Relaxed point defects in Y2FeAl8 (P4/mmm)

Each is one defect in a periodic cell, named by the atoms that it adds and removes. Nearby atoms may have rearranged, and its site needn't be the most stable one. Unless it was free, the lattice is the bulk crystal's, which may come from another functional.

One Y vacancy (Al64Fe8Y15), relaxed in r2SCAN:
87
Lattice="4.2206 0 -11.1552 4.2206 -8.4412 11.1552 -4.2206 -8.4412 -11.1552" pbc="T T T"
Al 0 -10.462 -16.833
Al -2.016 -8.441 -16.834
Al 2.016 -8.441 -16.838
Al 0 -6.42 -16.833
Al 2.103 -10.546 -14.608
Y -0.002 -8.441 -14.572
Al 2.103 -6.336 -14.608
Al 2.111 -12.66 -12.45
Al -0.002 -10.554 -12.452
Al 2.111 -8.441 -12.461
Al -0.002 -6.329 -12.452
Al 2.111 -4.223 -12.45
Al -2.107 -8.441 -12.43
Fe 4.221 -12.666 -11.15
Fe -0.003 -8.441 -11.157
Fe 4.221 -4.217 -11.15
Fe 0 -12.662 -11.138
Fe 0 -4.221 -11.138
Al 4.224 -10.55 -9.861
Al 2.11 -8.441 -9.864
Al 4.224 -6.332 -9.861
Al 4.222 -14.837 -9.784
Al 2.117 -12.675 -9.848
Al -0.01 -10.543 -9.85
Al -2.173 -8.441 -9.787
Al -0.01 -6.34 -9.85
Al 2.117 -4.208 -9.848
Al 4.222 -2.045 -9.784
Al 2.2 -14.862 -7.718
Y 0 -12.662 -7.724
Y 4.22 -12.645 -7.725
Al 2.102 -10.558 -7.719
Al -2.203 -10.461 -7.718
Y 0.013 -8.441 -7.726
Y 4.221 -8.441 -7.721
Al -2.203 -6.422 -7.718
Al 2.102 -6.325 -7.719
Y 0 -4.22 -7.724
Y 4.22 -4.238 -7.725
Al 2.2 -2.02 -7.718
Al 2.114 -12.672 -5.589
Al 4.221 -10.556 -5.571
Al -0.014 -10.548 -5.59
Al 2.107 -8.441 -5.574
Al -0.014 -6.334 -5.59
Al 4.221 -6.327 -5.571
Al -2.114 -4.23 -5.589
Al 2.114 -4.211 -5.589
Al 0.009 -2.106 -5.587
Al 2.118 -14.777 -3.444
Y 0 -12.664 -3.444
Y 4.22 -12.672 -3.436
Al 2.11 -10.553 -3.443
Al 6.333 -10.552 -3.435
Y -0.014 -8.441 -3.444
Y 4.223 -8.441 -3.427
Al 2.11 -6.33 -3.443
Al 6.333 -6.33 -3.435
Y 0 -4.218 -3.444
Y 4.22 -4.21 -3.436
Al 2.118 -2.105 -3.444
Al 0.001 -14.767 -1.276
Al 2.111 -12.662 -1.295
Al -0.007 -10.554 -1.305
Al 4.215 -10.555 -1.294
Al 2.109 -8.441 -1.302
Al 6.328 -8.441 -1.273
Al -0.007 -6.329 -1.305
Al 4.215 -6.328 -1.294
Al 2.111 -4.221 -1.295
Al 0.001 -2.115 -1.276
Fe 0.001 -8.441 -0.004
Fe 4.225 -8.441 0.006
Al 2.103 -12.679 1.308
Al 4.243 -10.543 1.309
Al 2.11 -8.441 1.296
Al 4.243 -6.339 1.309
Al 2.103 -4.203 1.308
Al 6.395 -8.441 1.372
Al 2.117 -10.558 3.441
Y 4.206 -8.441 3.435
Al 2.117 -6.324 3.441
Al 2.115 -8.441 5.587
Al 4.23 -6.335 5.568
Al 2.106 -4.211 5.566
Y 4.234 -8.441 7.725
Fe 4.219 -8.441 11.152

One Fe vacancy (Al64Fe7Y16, net moment 1.8 μB), relaxed in r2SCAN:
87
Lattice="4.2206 0 -11.1552 4.2206 -8.4412 11.1552 -4.2206 -8.4412 -11.1552" pbc="T T T"
Y -0.002 -8.441 -18.866
Al 2.112 -10.554 -14.591
Y 0.015 -8.441 -14.61
Al 2.112 -6.328 -14.591
Al 2.107 -12.672 -12.456
Al -0.013 -10.553 -12.459
Al -2.123 -8.441 -12.487
Al -0.013 -6.33 -12.459
Al 2.107 -4.21 -12.456
Al 2.091 -8.441 -12.449
Fe -0.062 -8.441 -11.156
Fe 0 -4.221 -11.155
Al 2.106 -12.67 -9.856
Al -0.007 -10.553 -9.856
Al 4.223 -10.57 -9.864
Al 2.09 -8.441 -9.868
Al -0.007 -6.33 -9.856
Al 4.223 -6.313 -9.864
Al 2.106 -4.213 -9.856
Al 4.219 -14.791 -9.827
Al -2.127 -8.441 -9.83
Al 4.219 -2.092 -9.827
Al 2.113 -14.773 -7.737
Y 0 -12.664 -7.726
Y 4.22 -12.649 -7.712
Al 2.107 -10.552 -7.72
Al -2.112 -10.549 -7.734
Y 0.013 -8.441 -7.707
Y 4.222 -8.441 -7.745
Al -2.112 -6.333 -7.734
Al 2.107 -6.33 -7.72
Y 0 -4.218 -7.726
Y 4.22 -4.234 -7.712
Al 2.113 -2.109 -7.737
Al -0.008 -14.763 -5.567
Al 4.229 -14.763 -5.589
Al 2.11 -12.648 -5.578
Al 0.006 -10.549 -5.575
Al 4.214 -10.549 -5.581
Al -2.098 -8.441 -5.586
Al 2.11 -8.441 -5.578
Al 6.318 -8.441 -5.569
Al 0.006 -6.333 -5.575
Al 4.214 -6.333 -5.581
Al -2.11 -4.221 -5.578
Al 2.11 -4.235 -5.578
Al -0.008 -2.12 -5.567
Al 4.229 -2.12 -5.589
Al 2.11 0 -5.578
Al 2.108 -14.773 -3.418
Y 4.221 -12.664 -3.429
Y 0.001 -12.649 -3.443
Al 2.113 -10.552 -3.436
Al 6.332 -10.549 -3.422
Y -0.002 -8.441 -3.411
Y 4.208 -8.441 -3.448
Al 2.113 -6.33 -3.436
Al 6.332 -6.333 -3.422
Y 0.001 -4.234 -3.443
Y 4.221 -4.218 -3.429
Al 2.108 -2.109 -3.418
Al 0.001 -14.791 -1.328
Al 2.114 -12.67 -1.3
Al -0.002 -10.57 -1.291
Al 4.228 -10.553 -1.299
Al 2.131 -8.441 -1.288
Al 6.348 -8.441 -1.325
Al -0.002 -6.313 -1.291
Al 4.228 -6.33 -1.299
Al 2.114 -4.213 -1.3
Al 0.001 -2.092 -1.328
Fe 0 -12.724 0
Fe 0 -8.441 0
Fe 4.283 -8.441 0
Fe 0 -4.158 0
Fe 4.221 -4.221 0
Al 2.114 -12.672 1.3
Al 4.233 -10.553 1.304
Al 2.13 -8.441 1.293
Al 6.344 -8.441 1.331
Al 4.233 -6.33 1.304
Al 2.114 -4.21 1.3
Al 2.109 -10.554 3.436
Al 2.109 -6.328 3.436
Y 4.206 -8.441 3.455
Al 2.11 -4.221 5.578
Y 4.222 -8.441 7.711

One Al vacancy (Al63Fe8Y16), relaxed in r2SCAN:
87
Lattice="4.2206 0 -11.1552 4.2206 -8.4412 11.1552 -4.2206 -8.4412 -11.1552" pbc="T T T"
Fe -0.004 -8.44 -22.294
Y 0 -8.421 -18.867
Al 0 -10.514 -16.733
Al 2.113 -10.541 -14.593
Y 0 -8.421 -14.598
Al 2.132 -6.331 -14.604
Al -0.001 -10.552 -12.46
Al -2.113 -8.437 -12.454
Al 2.115 -8.441 -12.463
Al -0.001 -6.331 -12.482
Al 2.115 -4.221 -12.463
Al 2.109 -12.663 -12.445
Fe 0.004 -8.44 -11.172
Fe 0.004 -4.222 -11.172
Fe 4.216 -12.663 -11.138
Al 0.002 -10.551 -9.864
Al 4.221 -10.551 -9.85
Al -2.108 -8.437 -9.856
Al 2.111 -8.44 -9.865
Al -0.012 -6.331 -9.87
Al 4.223 -6.331 -9.856
Al 2.111 -4.221 -9.865
Al 4.221 -2.11 -9.85
Al 4.222 -14.772 -9.829
Al 2.106 -12.662 -9.848
Al 2.089 -14.772 -7.706
Y -0.012 -12.663 -7.727
Y 4.221 -12.682 -7.712
Al 2.108 -10.562 -7.717
Al -2.111 -10.539 -7.717
Y 4.22 -8.453 -7.72
Y 0.01 -8.438 -7.735
Al -2.089 -6.331 -7.719
Al 2.117 -6.331 -7.72
Y 0.01 -4.224 -7.735
Y 4.22 -4.208 -7.72
Al 2.108 -2.099 -7.717
Al 2.084 -12.67 -5.576
Al 0 -10.552 -5.578
Al 4.221 -10.589 -5.578
Al -2.084 -8.433 -5.58
Al 2.113 -8.439 -5.581
Al 6.329 -8.439 -5.575
Al 0.037 -6.331 -5.582
Al 4.221 -6.331 -5.578
Al -2.084 -4.228 -5.58
Al 2.113 -4.223 -5.581
Al 6.329 -4.223 -5.575
Al 0 -2.11 -5.578
Al 2.089 -14.772 -3.436
Y -0.01 -12.665 -3.42
Y 4.22 -12.682 -3.443
Al 2.111 -10.564 -3.438
Al 6.334 -10.563 -3.438
Y 4.222 -8.453 -3.435
Y 0.012 -8.44 -3.428
Al 2.12 -6.331 -3.446
Al 6.325 -6.331 -3.436
Y 0.012 -4.222 -3.428
Y 4.222 -4.209 -3.435
Al 2.111 -2.098 -3.438
Al 0.012 -14.772 -1.285
Al 2.108 -12.666 -1.299
Al -0.002 -10.552 -1.291
Al 4.22 -10.551 -1.305
Al 2.112 -8.443 -1.299
Al 6.33 -8.44 -1.29
Al -0.019 -6.331 -1.304
Al 4.218 -6.331 -1.299
Al 2.112 -4.219 -1.299
Al -0.002 -2.11 -1.291
Fe 0.004 -8.441 0.003
Fe 4.217 -8.441 -0.003
Fe 0.004 -4.221 0.003
Fe 4.217 -4.221 -0.003
Al 2.113 -12.666 1.299
Al 4.223 -10.552 1.291
Al 2.108 -8.443 1.299
Al 6.326 -8.441 1.308
Al 4.24 -6.331 1.304
Al 2.108 -4.219 1.299
Al 2.11 -10.564 3.438
Y 4.209 -8.44 3.428
Al 2.101 -6.331 3.446
Al 6.305 -8.434 5.58
Al 4.183 -6.331 5.582
Y 4.211 -8.438 7.735
